Relaxed structures from a DFT study of the aqueous cleavage of the Si-O bond of SiF2-O in the ring SiF2O(SiH2O)2 (a cluster model of strained SiO2) by HF; 3 further explicit waters

They can include metastable forms and fragments. Learned potentials proposed many of the starting structures.

The reactants' complex (3 F, 11 H, 6 O and 3 Si atoms, singlet), relaxed in B3LYP-D4 in a continuum of water:
23
pbc="F F F"
F 3.4 0.154 0.997
Si 1.849 0.009 0.661
F 1.75 0.418 -0.87
O 1.382 -1.515 0.896
Si 0.232 -2.179 1.909
O -0.384 -0.922 2.777
Si -0.224 0.716 2.7
O 0.996 1.004 1.597
F -1.241 -0.274 -0.07
O -0.295 1.007 -3.444
O -0.778 -1.286 -2.184
O -1.052 2.288 -1.121
H -0.804 -2.846 1.107
H 0.916 -3.109 2.824
H 0.218 1.222 4.011
H -1.464 1.358 2.241
H -1.033 -0.753 -0.975
H -0.56 1.581 -2.683
H -0.566 -0.492 -2.759
H 0.034 -1.818 -2.148
H -0.912 1.225 -4.159
H -1.141 1.452 -0.619
H -0.324 2.76 -0.688

The products' complex (3 F, 11 H, 6 O and 3 Si atoms, singlet), relaxed in B3LYP-D4 in a continuum of water:
23
pbc="F F F"
F 0.665 -1.861 -0.223
Si 0.814 -1.635 1.479
F 1.175 -3.227 1.609
O -0.773 -1.184 1.612
Si -2.09 -1.021 0.66
O -1.906 0.223 -0.396
Si -1.748 1.808 -0.735
O -0.327 2.412 -0.106
F 1.063 -1.451 3.144
O 1.135 -0.463 -2.499
O 2.027 -0.508 1.16
O 1.928 1.199 -0.745
H -3.229 -0.721 1.552
H -2.331 -2.241 -0.135
H -2.879 2.564 -0.159
H -1.612 1.96 -2.192
H -0.297 2.665 0.832
H 0.835 -1.094 -1.809
H 1.12 1.751 -0.509
H 2.433 -0.131 1.956
H 1.639 0.615 -1.549
H 0.333 -0.192 -2.973
H 2.026 0.528 0.028

An intermediate (3 F, 11 H, 6 O and 3 Si atoms, singlet), relaxed in B3LYP-D4 in a continuum of water:
23
pbc="F F F"
F 0.135 1.866 -0.833
Si -0.251 0.572 -1.888
F -0.925 1.685 -2.874
O 1.346 0.096 -1.957
Si 1.88 -1.43 -1.647
O 0.734 -2.163 -0.704
Si -0.805 -1.798 -0.238
O -1.084 -0.218 -0.657
F -0.715 -0.625 -3.015
O 1.587 1.375 1.387
O -2.258 1.116 1.429
O -0.292 0.834 2.957
H 3.143 -1.347 -0.889
H 2.051 -2.207 -2.891
H -1.753 -2.704 -0.916
H -0.914 -1.903 1.229
H -1.15 0.963 2.355
H 2.201 0.642 1.224
H 1.135 1.546 0.529
H -2.433 2.053 1.246
H 0.535 1.012 2.33
H -0.264 -0.1 3.233
H -1.902 0.737 0.589
